Relaxed surfaces of CaCo5P3 (Cmcm)

Miller indices refer to the conventional cell with roughly a = 3.6 Å, b = 11.5 Å, c = 11.3 Å. A slab's termination, or an adsorbate's site, needn't be the most stable one. Unless it was free, the lattice is the bulk crystal's, which may come from another functional.

A (001) slab (4 Ca, 20 Co and 12 P atoms), relaxed in r2SCAN:
36
Lattice="6.0003 0 0 2.0923 6.7694 0 0 0 26.254" pbc="T T F"
P 5.006 0.265 7.743
Ca 4.015 6.19 7.788
Co 5.893 2.035 8.667
Co 6.883 5.136 8.714
Co 3.846 0.685 9.65
Co 4.886 4.079 9.805
P 2.843 4.608 9.85
P 1.849 1.34 9.89
Co 2.134 6.764 10.158
Co 1.054 3.359 10.3
P 5.193 2.105 10.801
P 6.238 5.51 10.788
Co 3.177 2.713 11.133
Co 4.216 6.138 11.107
Co 2.088 4.931 11.938
Co 1.025 1.509 11.964
Ca 4.197 0.563 13.129
P 2.288 2.996 13.123
Ca 5.243 3.947 13.125
P 3.334 6.381 13.132
Co 1.042 1.546 14.316
Co 2.072 4.894 14.291
Co 3.17 2.753 15.147
Co 4.223 6.098 15.121
P 5.192 2.125 15.466
P 6.239 5.49 15.453
Co 2.1 6.743 15.955
Co 1.088 3.38 16.097
Co 3.84 0.695 16.45
P 1.797 1.224 16.405
P 2.895 4.724 16.364
Co 4.892 4.07 16.604
Co 5.837 1.752 17.541
Co 6.939 5.42 17.588
Ca 2.969 2.805 18.466
P 6.052 3.65 18.512

A (001) slab (4 Ca, 20 Co and 12 P atoms), relaxed in r2SCAN with the first 14 atoms held:
36
Lattice="6.0003 0 0 2.0923 6.7694 0 0 0 25.0991" pbc="T T F"
Co 5.954 1.872 10.817
Co 7 5.257 10.817
P 4.666 0.416 11.972
Ca 2.799 2.847 11.972
P 5.712 3.801 11.972
Ca 3.846 6.232 11.972
Co 5.954 1.872 13.127
Co 7 5.257 13.127
Co 3.836 0.67 14.026
Co 4.882 4.055 14.026
P 1.826 1.291 14.339
P 2.873 4.675 14.339
Co 0 0 14.781
Co 1.046 3.385 14.781
Co 1.187 1.602 7.585
Co 2.233 4.987 7.585
P 5.098 2.129 8.699
Co 3.098 2.745 8.712
P 6.144 5.514 8.699
Co 4.144 6.13 8.712
Co 5.87 0.056 9.012
Co 6.916 3.44 9.012
P 1.791 1.296 9.685
P 2.837 4.681 9.685
Co 3.822 0.672 9.973
Co 4.868 4.057 9.973
P 5.26 2.083 15.232
P 6.306 5.468 15.232
Co 3.22 2.714 15.447
Co 4.266 6.098 15.447
Co 1.152 1.498 16.446
Co 2.198 4.882 16.446
Ca 4.137 0.576 17.384
Ca 5.183 3.96 17.384
P 2.334 2.986 17.482
P 3.38 6.371 17.482

A (130) slab (8 Ca, 40 Co and 24 P atoms), relaxed in r2SCAN:
72
Lattice="7.8164 0 0 0 11.234 0 0 0 26.1166" pbc="T T F"
P 1.492 2.808 7.556
Ca 6.083 2.808 7.959
Co 0.89 0.818 8.227
Co 0.89 4.799 8.227
Co 3.251 1.647 8.338
Co 3.251 3.97 8.338
P 2.653 6.003 8.79
P 2.653 10.848 8.79
Co 4.852 5.756 9.124
Co 4.852 11.095 9.124
P 7.018 0.443 9.469
P 7.018 5.174 9.469
P 3.891 2.808 10.094
Co 6.401 7.249 10.114
Co 6.401 9.602 10.114
Co 1.047 6.366 10.188
Co 1.047 10.485 10.188
Ca 3.358 8.425 10.336
Ca 0.778 2.808 10.506
Co 3.21 0.725 10.725
Co 3.21 4.892 10.725
P 0.4 8.425 10.75
Co 5.608 1.598 10.866
Co 5.608 4.019 10.866
P 5.016 6.076 11.426
P 5.016 10.775 11.426
Co 7.248 0.001 11.77
Co 7.248 5.616 11.77
P 1.623 0.435 12.123
P 1.623 5.182 12.123
P 6.231 2.808 12.641
Co 1.048 7.281 12.623
Co 1.048 9.57 12.623
Co 3.465 6.379 12.83
Co 3.465 10.472 12.83
Ca 5.859 8.425 13.004
Ca 3.182 2.808 13.112
Co 5.577 0.762 13.286
Co 5.577 4.855 13.286
Co 0.177 1.664 13.494
Co 0.177 3.953 13.494
P 2.811 8.425 13.475
P 7.419 6.052 13.993
P 7.419 10.799 13.993
Co 1.793 5.619 14.346
Co 1.793 11.232 14.346
P 4.025 0.459 14.691
P 4.025 5.158 14.691
Co 3.434 7.215 15.251
Co 3.434 9.636 15.251
P 0.825 2.808 15.367
Co 5.832 6.342 15.392
Co 5.832 10.509 15.392
Ca 0.446 8.425 15.61
Ca 5.683 2.808 15.78
Co 0.177 0.748 15.928
Co 0.177 4.868 15.928
Co 2.64 1.632 16.002
Co 2.64 3.985 16.002
P 5.151 8.425 16.022
P 2.023 6.06 16.648
P 2.023 10.791 16.648
Co 4.19 0.14 16.992
Co 4.19 5.477 16.992
P 6.388 0.386 17.326
P 6.388 5.231 17.326
Co 5.791 7.264 17.778
Co 5.791 9.587 17.778
Co 0.335 6.436 17.89
Co 0.335 10.415 17.89
Ca 2.959 8.425 18.158
P 7.549 8.425 18.561

A (011) slab (12 Ca, 60 Co and 36 P atoms), relaxed in r2SCAN:
108
Lattice="7.0854 0 0 -3.5438 16.0517 0 0 0 27.0563" pbc="T T F"
Co 1.758 4.002 7.471
Co 0.014 12.632 8.041
P 0.013 2.864 8.193
P 3.507 2.854 8.175
Co -2.221 13.499 8.31
Co 2.156 13.525 8.289
Ca 1.77 7.3 8.503
Ca 5.323 7.356 8.508
Co 0.001 10.152 8.703
Co 3.556 10.217 8.688
P -1.734 11.426 8.674
P 1.753 11.422 8.657
P 0.014 14.747 8.691
P 3.531 15.093 8.875
Co 0.04 4.773 9.172
Co 3.493 4.774 9.17
Co 3.545 1.073 9.379
Co -0.021 1.151 9.45
Co 5.3 3.016 9.47
Co 1.776 2.987 9.629
Co -1.696 15.298 9.912
Co 1.696 15.316 9.947
P 0.007 8.731 10.296
P 3.544 8.759 10.286
P 5.313 5.072 10.444
P 1.773 5.075 10.528
Co -1.769 10.2 10.5
Co 1.783 10.203 10.488
P 5.291 1.288 10.804
Co -0.003 6.443 10.782
Co 3.548 6.448 10.776
P 1.781 1.246 10.855
Ca 0 12.721 10.907
Ca 3.539 12.714 10.894
Co 3.539 0.025 11.54
Co -1.769 8.036 11.54
Co 1.777 8.037 11.536
Co 3.549 15.978 11.485
P -1.762 14.753 12.133
P 1.761 14.754 12.139
Ca -0.005 3.273 12.229
Ca 3.541 3.274 12.234
Co 0.003 9.62 12.328
Co 3.547 9.616 12.324
Co 1.774 5.892 12.585
Co 5.308 5.867 12.554
P -1.771 10.978 12.601
P 1.781 10.976 12.585
P -0.002 7.367 12.793
P 3.55 7.364 12.801
Co 1.752 0.71 13.093
Co 5.324 0.723 13.07
Co -1.772 13.053 13.422
Co 1.775 13.053 13.427
Co 0.001 14.954 13.634
Co 3.538 14.954 13.629
Co 0.02 11.246 13.963
Co 3.534 11.232 13.986
P 1.774 4.588 14.263
P 5.307 4.592 14.255
P -0.009 0.979 14.471
P 3.543 0.978 14.455
Co -0.002 6.063 14.471
Co 3.549 6.088 14.502
Co 1.769 2.335 14.728
Co 5.311 2.34 14.732
Ca -1.769 8.682 14.822
Ca 1.777 8.683 14.827
P -0.01 13.254 14.923
P 3.553 13.253 14.917
Co -0.005 3.918 15.52
Co 3.542 3.919 15.516
Co -1.767 11.93 15.516
Co 1.765 12.029 15.57
Ca -1.772 15.286 16.148
P -0.009 10.709 16.201
Ca 1.774 15.293 16.162
Co 1.775 5.513 16.274
Co 5.309 5.508 16.28
P 3.566 10.667 16.252
P -0.001 6.88 16.528
Co -0.011 1.752 16.567
Co 3.541 1.755 16.556
P 3.544 6.884 16.612
P 1.765 3.225 16.76
P 5.313 3.196 16.77
Co -0.076 12.709 17.144
Co 3.617 12.691 17.109
Co -0.005 8.968 17.427
Co 3.557 8.94 17.585
Co 1.793 10.805 17.606
Co -1.773 10.882 17.677
Co 1.732 7.182 17.884
Co 5.364 7.182 17.886
P 1.783 12.914 18.181
P 0.019 0.533 18.398
P 3.506 0.53 18.382
Co 5.302 1.739 18.368
Co 1.771 1.803 18.353
P -1.786 13.26 18.364
Ca 3.534 4.599 18.548
Ca 0.002 4.655 18.553
Co 0.45 14.509 18.746
Co 3.158 14.481 18.768
P -1.735 9.101 18.881
P 1.759 9.091 18.863
Co -1.785 15.374 19.015
Co 0.015 7.952 19.584

A (010) slab (8 Ca, 40 Co and 24 P atoms), relaxed in r2SCAN:
72
Lattice="7.0854 0 0 0 11.234 0 0 0 26.4853" pbc="T T F"
Co 7.043 5.78 7.589
Co 3.501 11.066 7.59
Co 5.239 1.636 8.228
Co 1.699 3.981 8.233
Co 1.852 1.594 8.279
Co 5.393 4.022 8.284
P 7.08 2.708 8.836
P 3.536 2.909 8.842
P 5.306 6.136 8.844
P 1.763 10.716 8.844
P 1.733 6.071 8.865
P 5.275 10.781 8.865
Ca 3.541 8.424 9.486
Ca 7.084 8.428 9.486
Co 7.077 0.558 9.636
Co 3.534 5.061 9.638
Co 3.552 0.735 9.801
Co 0.009 4.885 9.802
Co 1.782 6.387 10.997
Co 5.305 6.369 10.993
Co 1.762 10.484 10.992
Co 5.325 10.465 10.997
Ca 1.768 2.806 11.357
Ca 5.311 2.812 11.356
P 7.084 0.4 11.82
P 3.541 5.219 11.821
P 3.542 0.439 11.898
P -0.001 5.18 11.899
P 1.77 8.434 11.901
P 5.312 8.419 11.901
Co 7.084 7.271 12.649
Co 3.541 9.582 12.649
Co 3.542 7.262 12.7
Co -0.001 9.591 12.699
Co 1.776 0.006 13.244
Co 1.768 5.623 13.242
Co 5.319 5.614 13.245
Co 5.31 11.231 13.24
Co 0.002 1.645 13.786
Co 3.545 1.654 13.837
Co 0.002 3.965 13.836
Co 3.544 3.974 13.786
P 1.774 2.817 14.584
P 5.317 2.802 14.585
P 0.002 6.056 14.587
P 3.544 10.797 14.587
P 3.545 6.017 14.666
P 0.003 10.836 14.664
Ca 1.776 8.423 15.129
Ca 5.318 8.429 15.129
Co 1.761 0.77 15.488
Co 5.324 0.752 15.493
Co 5.304 4.848 15.489
Co 1.782 4.867 15.493
Co 7.077 6.352 16.684
Co 3.534 10.502 16.684
Co 3.553 6.175 16.849
Co 0.01 10.678 16.848
Ca 0.002 2.807 17
Ca 3.545 2.811 16.999
P 1.811 0.454 17.62
P 5.323 0.519 17.642
P 1.781 5.099 17.642
P 5.354 5.164 17.62
P 3.55 8.325 17.65
P 0.008 8.526 17.644
Co 1.692 7.211 18.206
Co 5.237 9.639 18.201
Co 5.39 7.253 18.257
Co 1.845 9.598 18.253
Co 3.586 0.163 18.897
Co 0.043 5.449 18.895
